Relaxed surfaces of LiNb3O8 (P21/c)

Miller indices refer to the conventional cell with roughly a = 7.5 Å, b = 5.0 Å, c = 15.3 Å, beta = 107.3°. A slab's termination, or an adsorbate's site, needn't be the most stable one. Unless it was free, the lattice is the bulk crystal's, which may come from another functional.

A (001) slab with CO added as an adsorbate (CLi4Nb12O33), relaxed in r2SCAN with the first 14 atoms held:
50
Lattice="5.0249 0 0 0 7.4916 0 0 0 30.5711" pbc="T T F"
O 1.804 7.076 6.131
O 4.591 0.952 7.447
Nb 1.197 7.423 7.676
O 2.046 1.803 8.126
O 0.228 5.727 8.141
Li 1.114 3.583 8.303
O 4.297 3.402 8.88
O 2.83 6.907 8.905
Nb 3.692 1.623 8.974
Nb 3.838 5.343 9.349
O 0.278 0.636 9.931
O 2.082 4.4 9.859
O 2.876 1.592 10.843
O 4.642 5.454 10.951
Nb 1.293 0.611 11.523
Nb 1.379 4.423 11.639
O 0.359 2.824 11.739
O 1.993 6.418 11.74
O 2.907 3.892 12.542
O 4.705 0.438 12.622
Nb 3.791 2.118 12.933
Li 3.83 6.091 12.921
O 2.135 1.34 13.298
O 0.53 5.018 13.463
O 4.467 2.463 14.608
O 2.86 6.144 14.772
Li 1.166 1.394 15.148
Nb 1.202 5.364 15.138
O 2.092 3.591 15.523
O 0.291 7.047 15.451
O 3.002 1.068 16.331
O 4.639 4.66 16.328
Nb 3.617 3.061 16.43
Nb 3.696 6.872 16.539
O 0.356 2.036 17.137
O 2.119 5.887 17.23
O 4.703 6.847 18.138
O 2.896 3.096 18.2
Nb 1.159 2.157 18.738
Nb 1.276 5.852 19.085
O 2.157 0.58 19.178
O 0.636 4.088 19.19
Li 3.812 3.84 19.815
O 4.779 1.741 19.954
O 2.913 5.684 19.952
Nb 3.784 0.059 20.387
O 0.376 6.514 20.624
C 2.272 3.135 21.62
O 3.19 0.4 21.946
O 1.777 3.242 22.622

A (001) slab with CO added as an adsorbate (CLi4Nb12O33), relaxed in r2SCAN with the first 14 atoms held:
50
Lattice="5.0249 0 0 0 7.4916 0 0 0 30.5711" pbc="T T F"
O 1.804 7.076 6.131
O 4.591 0.952 7.447
Nb 1.197 7.423 7.676
O 2.046 1.803 8.126
O 0.228 5.727 8.141
Li 1.114 3.583 8.303
O 4.297 3.402 8.88
O 2.83 6.907 8.905
Nb 3.692 1.623 8.974
Nb 3.838 5.343 9.349
O 0.278 0.636 9.931
O 2.082 4.4 9.859
O 2.876 1.592 10.843
O 4.642 5.454 10.951
Nb 1.286 0.616 11.524
Nb 1.376 4.431 11.639
O 0.38 2.819 11.739
O 2.014 6.427 11.726
O 2.915 3.898 12.535
O 4.711 0.448 12.624
Nb 3.784 2.127 12.937
Li 3.823 6.101 12.907
O 2.145 1.338 13.311
O 0.538 5.03 13.46
O 4.474 2.464 14.611
O 2.86 6.162 14.752
Nb 1.223 5.364 15.134
Li 1.188 1.405 15.163
O 0.297 7.053 15.447
O 2.096 3.601 15.531
O 2.996 1.074 16.33
O 4.621 4.684 16.321
Nb 3.637 3.064 16.434
Nb 3.716 6.885 16.526
O 0.365 2.068 17.172
O 2.117 5.911 17.216
O 4.697 6.865 18.14
O 2.903 3.108 18.196
Nb 1.169 2.175 18.781
Nb 1.283 5.888 19.067
O 2.152 0.575 19.155
O 0.636 4.134 19.154
Li 3.826 3.911 19.718
O 4.74 1.76 19.943
O 2.921 5.68 19.942
Nb 3.784 0.05 20.385
O 0.391 6.549 20.62
C 1.935 2.845 21.386
O 3.177 0.387 21.942
O 1.672 3.097 22.447

A (001) slab with H2O added as an adsorbate (H2Li4Nb12O33), relaxed in r2SCAN with the first 14 atoms held:
51
Lattice="5.0249 0 0 0 7.4916 0 0 0 30.5711" pbc="T T F"
O 1.804 7.076 6.131
O 4.591 0.952 7.447
Nb 1.197 7.423 7.676
O 2.046 1.803 8.126
O 0.228 5.727 8.141
Li 1.114 3.583 8.303
O 4.297 3.402 8.88
O 2.83 6.907 8.905
Nb 3.692 1.623 8.974
Nb 3.838 5.343 9.349
O 0.278 0.636 9.931
O 2.082 4.4 9.859
O 2.876 1.592 10.843
O 4.642 5.454 10.951
Nb 1.284 0.617 11.525
Nb 1.375 4.433 11.638
O 0.381 2.82 11.739
O 2.013 6.427 11.728
O 2.914 3.9 12.536
O 4.711 0.448 12.624
Nb 3.783 2.128 12.938
Li 3.819 6.103 12.903
O 2.145 1.338 13.312
O 0.535 5.034 13.461
O 4.481 2.465 14.607
O 2.855 6.168 14.759
Nb 1.224 5.345 15.137
Li 1.19 1.415 15.17
O 2.104 3.602 15.518
O 0.298 7.054 15.467
O 2.999 1.072 16.323
O 4.621 4.694 16.318
Nb 3.652 3.063 16.442
Nb 3.713 6.885 16.514
O 0.365 2.096 17.182
O 2.105 5.899 17.224
O 2.892 3.119 18.171
O 4.667 6.856 18.164
Nb 1.175 2.178 18.807
Nb 1.252 5.867 19.044
O 2.145 0.56 19.12
O 0.586 4.135 19.176
Li 3.723 3.805 19.83
O 4.719 1.713 19.901
O 2.881 5.68 19.959
Nb 3.777 0.014 20.338
O 0.366 6.538 20.638
O 2.232 2.82 20.924
H 2.487 2.013 21.465
H 1.642 3.362 21.459
O 3.109 0.532 21.858

A (001) slab with H2O added as an adsorbate (H2Li4Nb12O33), relaxed in r2SCAN with the first 14 atoms held:
51
Lattice="5.0249 0 0 0 7.4916 0 0 0 30.5711" pbc="T T F"
O 1.804 7.076 6.131
O 4.591 0.952 7.447
Nb 1.197 7.423 7.676
O 2.046 1.803 8.126
O 0.228 5.727 8.141
Li 1.114 3.583 8.303
O 4.297 3.402 8.88
O 2.83 6.907 8.905
Nb 3.692 1.623 8.974
Nb 3.838 5.343 9.349
O 0.278 0.636 9.931
O 2.082 4.4 9.859
O 2.876 1.592 10.843
O 4.642 5.454 10.951
Nb 1.286 0.617 11.527
Nb 1.376 4.433 11.637
O 0.38 2.821 11.74
O 2.013 6.426 11.729
O 2.914 3.902 12.536
O 4.711 0.448 12.625
Nb 3.788 2.131 12.942
Li 3.818 6.103 12.893
O 2.148 1.34 13.309
O 0.529 5.031 13.464
O 4.491 2.461 14.608
O 2.843 6.173 14.758
Nb 1.24 5.251 15.144
Li 1.225 1.43 15.174
O 2.12 3.587 15.492
O 0.315 7.058 15.496
O 2.993 1.061 16.301
O 4.609 4.713 16.301
Nb 3.727 6.883 16.434
Nb 3.723 3.025 16.491
O 0.331 2.151 17.236
O 2.077 5.858 17.209
O 2.835 3.103 18.128
O 4.581 6.839 18.207
Nb 1.183 2.151 18.935
Nb 1.194 5.82 18.939
O 2.083 0.498 19.088
O 0.453 4.157 19.118
O 4.616 1.625 19.854
Li 3.616 3.709 19.854
O 2.796 5.646 19.947
Nb 3.767 7.395 20.259
O 0.288 6.496 20.643
O 2.06 2.769 20.72
H 1.567 3.435 21.208
H 2.522 1.333 21.783
O 3.008 0.48 21.861
